Relaxed surfaces of Nb12WO33 (C2)

Miller indices refer to the conventional cell with roughly a = 22.8 Å, b = 3.9 Å, c = 18.2 Å, beta = 123.5°. A slab's termination, or an adsorbate's site, needn't be the most stable one. Unless it was free, the lattice is the bulk crystal's, which may come from another functional.

A (10-1) slab (24 Nb, 66 O and 2 W atoms), relaxed in r2SCAN:
92
Lattice="3.822 0 0 0 19.514 0 0 0 35.0258" pbc="T T F"
O 1.939 6.814 7.091
Nb 0.028 6.563 7.706
O 0.024 4.853 8.14
O 1.932 2.964 8.581
Nb 0.015 2.88 9.085
O 0.028 7.489 9.237
O 0.018 1.046 9.253
O 1.898 18.848 10.01
Nb 3.724 18.913 10.413
O 0.016 17.008 10.564
O 0.008 3.471 10.789
O 1.928 8.217 11.075
O 1.963 15.163 11.231
Nb 3.806 7.814 11.306
Nb 0.149 15.411 11.62
O 3.807 6.127 11.779
O 0.009 13.393 11.915
O 3.754 0.007 12.13
O 1.899 11.311 12.079
O 1.877 4.409 12.6
Nb 3.691 4.183 12.672
W 2.915 12.301 13.04
O 0.027 8.679 13.065
O 0.101 15.942 13.339
O 3.77 2.475 13.393
Nb 3.629 0.652 14.009
O 1.828 0.551 14.118
O 3.815 11.2 14.148
O 1.928 13.354 14.117
O 0 5.051 14.482
O 3.781 18.259 14.678
Nb 0.035 9.224 14.84
O 1.92 9.534 15.278
Nb 0.009 16.571 15.292
O 1.942 16.038 15.369
O 3.819 7.537 15.615
O 3.78 1.303 15.927
O 0.022 14.358 15.865
Nb 0.01 5.634 16.2
Nb 1.914 13.887 16.158
O 1.923 12.159 16.637
O 1.917 5.829 16.693
O 0.007 10.145 16.891
O 0.008 3.846 17.009
O 0.05 17.095 17.139
Nb 1.913 10.212 17.455
Nb 0.002 2.053 17.571
O 1.961 14.684 17.886
O 1.919 8.419 18.017
O 1.918 2.12 18.135
O 0.006 6.436 18.332
O 0.012 0.106 18.388
Nb 1.921 6.631 18.826
Nb 0.003 17.892 18.868
O 1.869 10.962 19.099
O 1.933 17.421 19.161
O 1.908 4.728 19.411
O 0.009 2.731 19.748
Nb 1.92 15.208 19.733
O 0.031 15.741 19.657
Nb 1.946 3.041 20.186
O 1.87 13.52 20.348
O 1.911 7.214 20.543
O 1.904 1.065 20.878
O 3.739 11.714 20.908
O 0.017 18.425 20.909
Nb 1.718 11.613 21.017
O 1.859 9.79 21.633
O 2.012 15.837 21.687
O 1.938 3.586 21.961
W 1.004 19.478 21.986
O 3.788 7.856 22.426
Nb 1.78 8.082 22.354
O 3.81 0.954 22.946
O 1.843 12.258 22.896
O 1.92 18.386 23.111
O 1.896 6.139 23.247
Nb 2.06 16.368 23.405
Nb 1.895 4.451 23.72
O 0.052 16.616 23.795
O 0.017 4.048 23.951
O 1.919 8.794 24.237
O 1.927 14.771 24.462
Nb 1.813 12.866 24.613
O 3.809 12.931 25.016
O 1.939 4.776 25.789
O 1.929 11.219 25.773
Nb 1.926 9.385 25.94
O 0.021 9.301 26.444
O 1.935 7.412 26.886
Nb 1.939 5.702 27.32
O 0.028 5.451 27.935

A (110) slab (36 Nb, 99 O and 3 W atoms), relaxed in r2SCAN with the first 50 atoms held:
138
Lattice="11.3777 0 0 -1.697 14.9819 0 0 0 26.5314" pbc="T T F"
O 2.515 10.454 11.135
O -0.085 5.075 11.338
O 9.975 2.502 11.399
O 6.548 11.985 11.71
O 7.866 14.559 11.652
O 3.966 6.595 11.811
Nb 8.718 12.595 12.032
O 1.789 1.237 12.057
O -1.045 13.454 12.187
O 7.949 8.329 12.35
O 9.264 10.878 12.297
Nb 0.853 14.061 12.425
O 5.487 2.692 12.533
Nb 10.095 9.046 12.637
O 2.615 14.93 12.641
O 1.475 12.412 12.705
O 0.37 9.796 12.821
Nb 6.066 0.503 12.854
O -0.725 7.246 12.936
Nb 2.257 10.47 12.937
O 9.356 4.673 13.005
O 7.992 1.42 13.105
O 5.147 13.872 13.196
Nb 0.071 5.528 13.268
O 2.92 8.732 13.341
O 4.06 11.326 13.29
O 1.767 6.146 13.471
Nb 5.749 11.948 13.531
O 10.912 1.069 13.644
O 0.679 3.6 13.567
Nb 3.616 6.972 13.557
O 7.842 12.803 13.795
Nb 1.467 1.981 13.853
O 5.459 7.674 13.929
O 6.548 10.229 13.852
O 4.359 5.055 14.014
O 3.213 2.542 14.116
Nb 7.106 8.428 14.144
O 0.342 14.778 14.213
W 9.29 1.349 14.318
Nb 4.978 3.409 14.312
O 9.252 9.145 14.433
O 7.936 6.597 14.494
O 6.87 4.02 14.589
O 5.739 1.251 14.683
Nb 8.476 4.884 14.795
O 1.873 10.869 14.88
O 9.334 2.917 15.143
O 10.651 5.49 15.083
O 7.224 14.973 15.397
O 3.029 10.169 7.288
O 4.309 6.145 7.889
O 7.553 11.889 7.942
O -0.507 13.114 8.005
O 9.989 10.24 8.119
O 2.438 0.738 8.375
Nb 9.373 11.927 8.355
O 3.194 14.439 8.523
O -0.13 6.69 8.695
O 8.68 7.966 8.685
Nb 1.28 13.708 8.706
O 6.12 2.059 8.853
Nb -0.735 8.454 8.949
O 0.914 9.286 8.999
Nb 2.796 10.038 8.977
O 1.905 12.058 8.955
Nb 6.519 0.139 9.158
O 8.587 0.939 9.285
O 10.006 4.327 9.344
O 1.242 3.224 9.432
O 3.528 8.346 9.441
O 4.749 10.958 9.373
O 5.786 13.522 9.357
Nb 4.153 6.543 9.537
Nb 0.559 5.038 9.58
O 2.23 5.758 9.743
Nb 6.381 11.571 9.665
O 0.081 0.682 9.811
Nb 2.063 1.59 9.947
O 6.064 7.296 9.935
O 7.255 9.928 10.026
O 4.991 4.62 10.078
O 8.865 12.342 10.081
Nb 7.689 7.978 10.264
O 3.762 2.157 10.382
Nb 5.597 3.002 10.442
O 0.921 14.281 10.447
W 9.863 0.946 10.535
O 10.077 8.694 10.703
O 7.466 3.544 10.807
O 8.497 6.205 10.795
O 6.272 0.615 10.931
Nb 9.07 4.465 10.954
O 5.785 12.262 15.491
O 3.356 7.124 15.678
O 1.179 1.772 15.827
Nb 8.151 13.016 15.795
O 8.663 11.269 15.99
O 9.77 13.836 15.977
O 6.999 8.655 16.135
O 3.865 0.191 16.337
O 4.697 3.51 16.278
Nb 0.311 14.448 16.303
Nb 9.582 9.501 16.44
O 10.097 7.661 16.59
Nb 1.777 10.946 16.647
Nb 5.563 0.812 16.737
O 8.226 5.065 16.767
O -0.176 10.25 16.794
O 0.897 12.753 16.8
Nb -0.433 5.997 17.096
O 0.239 4.057 17.221
O 3.489 11.689 17.152
O 7.627 1.682 17.278
Nb 5.344 12.358 17.263
Nb 3.113 7.43 17.377
O 2.304 9.208 17.353
O 7.135 13.099 17.448
O 4.588 14.17 17.365
Nb 0.96 2.383 17.575
O 1.177 6.697 17.571
O 1.538 0.345 17.832
Nb 6.64 8.874 17.894
Nb 4.381 3.849 18.023
O 3.605 5.549 18.038
O 4.834 8.092 17.968
O 8.527 9.454 18.035
O 5.935 10.658 18.093
O 5.092 1.839 18.172
O 10.554 1.791 18.273
O 2.572 2.982 18.346
Nb 7.868 5.368 18.507
W 8.744 1.954 18.641
O 9.846 5.809 18.615
O 6.077 4.521 18.655
O 7.269 7.127 18.759
O 8.467 3.613 19.352
O 8.362 0.826 19.854

A (20-1) slab (12 Nb, 33 O and 1 W atoms), relaxed in r2SCAN with the first 19 atoms held:
46
Lattice="3.822 0 0 1.911 14.9561 0 0 0 27.6314" pbc="T T F"
O 3.82 1.901 11.481
Nb 1.905 2.432 11.623
O 1.917 10.466 11.804
O 1.895 4.153 12.094
O 3.792 5.986 12.652
Nb 1.78 6.173 12.682
O 1.915 14.24 12.922
O 1.876 8.001 13.203
O 1.915 1.763 13.483
Nb 1.78 9.83 13.723
O 3.792 10.017 13.753
O 1.895 11.85 14.311
O 1.917 5.537 14.602
Nb 1.905 13.571 14.782
O 3.82 14.102 14.925
O 3.817 0.862 15.346
Nb 1.889 1.403 15.3
O 1.911 9.353 15.669
O 1.918 3.11 15.937
O 3.829 3.322 7.358
Nb 1.918 3.659 7.93
O 1.918 5.418 8.137
O 3.828 7.351 8.511
Nb 1.91 7.389 9.024
O 1.917 9.281 9.179
O 1.917 2.917 9.559
O 3.828 11.223 9.696
Nb 1.917 10.987 10.107
O 1.914 13.081 10.292
O 1.91 6.777 10.689
O 1.91 0.247 10.861
Nb 1.911 14.657 11.201
Nb 1.959 5.156 16.408
O 1.962 13.052 16.629
O 3.803 4.9 16.762
O 1.891 0.679 17.236
O 1.863 6.838 17.205
Nb 1.946 8.844 17.436
O 3.777 8.653 17.836
O 1.84 10.548 18.292
Nb 2.014 12.499 18.406
O 3.699 2.396 18.565
W 2.817 0.937 18.807
O 3.799 12.386 18.84
O 1.84 14.278 19.132
O 1.765 1.191 20.14

A (40-3) slab (36 Nb, 99 O and 3 W atoms), relaxed in r2SCAN with the first 99 atoms held:
138
Lattice="3.822 0 0 1.911 32.9114 0 0 0 33.9237" pbc="T T F"
O 3.806 18.191 11.624
O 1.881 16.278 11.721
Nb 3.691 16.092 11.756
O 3.787 14.195 11.887
Nb 3.691 12.298 12.018
O 1.881 12.113 12.053
O 3.806 10.199 12.15
O 1.909 7.872 12.337
Nb 3.816 8.42 12.291
O 3.844 1.783 12.465
O 3.817 6.114 12.523
O 1.918 3.799 12.73
Nb 1.889 5.622 12.75
O 1.928 30.738 12.756
Nb 1.936 1.775 13.004
O 1.937 26.777 13.041
O 3.841 32.764 13.014
O 1.911 22.802 13.171
O 3.843 28.834 13.306
Nb 3.838 30.873 13.278
O 3.835 20.266 13.468
Nb 3.861 27.028 13.547
O 3.845 24.855 13.61
O 3.822 16.303 13.748
O 3.828 12.351 14.039
O 3.826 8.422 14.268
W 2.873 23.616 14.424
O 1.915 5.9 14.581
O 1.917 1.97 14.81
O 3.822 30.929 15.1
O 3.845 22.377 15.239
Nb 3.861 20.204 15.302
O 3.835 26.967 15.381
O 3.843 18.399 15.543
Nb 3.838 16.359 15.571
O 1.911 24.431 15.678
Nb 3.847 12.547 15.845
O 3.841 14.469 15.835
O 1.937 20.456 15.808
Nb 3.8 8.7 16.099
O 3.829 10.522 16.119
O 1.928 16.495 16.093
O 1.906 8.207 16.326
O 1.933 12.538 16.384
O 3.82 6.45 16.512
Nb 1.905 5.901 16.558
O 1.895 4.122 16.699
Nb 1.78 2.023 16.831
O 3.792 2.209 16.796
O 1.876 0.126 16.962
O 1.881 30.955 17.128
Nb 3.691 31.141 17.093
O 3.806 29.041 17.225
O 1.909 26.714 17.412
Nb 3.816 27.263 17.366
O 3.844 20.626 17.539
O 3.817 24.957 17.598
O 3.839 16.669 17.831
O 1.918 22.642 17.804
Nb 1.889 24.464 17.825
O 3.848 12.708 18.116
O 1.93 18.695 18.089
Nb 1.936 20.617 18.078
O 3.822 8.733 18.246
O 1.932 14.765 18.381
Nb 1.927 16.805 18.353
O 1.924 6.197 18.543
Nb 1.95 12.96 18.621
O 1.934 10.787 18.685
O 1.911 2.234 18.823
O 3.828 31.194 19.114
O 3.826 27.264 19.342
W 0.962 9.548 19.499
O 1.915 24.742 19.656
O 1.917 20.812 19.884
O 1.911 16.861 20.175
O 1.934 8.309 20.313
Nb 1.95 6.136 20.377
O 1.924 12.898 20.456
Nb 1.927 2.29 20.646
O 1.932 4.33 20.618
O 3.822 10.362 20.752
O 1.93 0.4 20.91
O 3.848 6.387 20.883
Nb 3.847 31.389 20.92
O 3.839 2.426 21.168
Nb 3.8 27.542 21.173
O 3.829 29.364 21.194
O 1.906 27.049 21.401
O 1.933 31.381 21.459
Nb 1.905 24.744 21.633
O 3.82 25.292 21.586
O 1.895 22.965 21.773
Nb 1.78 20.866 21.906
O 3.792 21.051 21.871
O 1.876 18.969 22.037
O 3.792 16.886 22.202
Nb 1.78 17.072 22.167
O 1.895 14.973 22.3
O 1.926 20.089 7.17
O 1.924 15.909 7.459
O 3.837 17.867 7.483
O 1.922 11.894 7.733
O 3.835 13.919 7.68
Nb 3.836 19.66 7.671
Nb 3.83 15.842 7.937
O 1.919 7.718 8.022
O 3.832 9.963 8.049
Nb 3.83 12.097 8.193
Nb 3.83 8.23 8.433
O 3.835 19.999 9.394
O 3.829 15.985 9.709
O 3.827 12.141 9.981
O 3.827 8.068 10.227
O 1.917 20.352 11.347
Nb 3.807 19.961 11.594
Nb 1.884 13.219 22.4
O 3.827 12.793 22.519
O 3.809 27.569 23.317
O 1.975 24.882 23.627
O 1.91 21.086 23.876
O 1.799 29.632 23.985
O 1.911 17.19 24.16
O 1.923 13.085 24.472
W 4.748 28.312 24.684
Nb 2.017 24.986 25.43
O 1.862 26.916 25.552
Nb 1.909 21.226 25.688
O 3.832 25.004 25.899
O 3.684 28.991 25.863
Nb 1.91 17.416 25.962
O 1.885 23.079 26.004
O 3.806 21.123 26.127
Nb 1.918 13.484 26.225
O 1.898 19.223 26.217
O 1.912 15.239 26.354
O 3.818 17.202 26.436
O 3.829 13.054 26.722
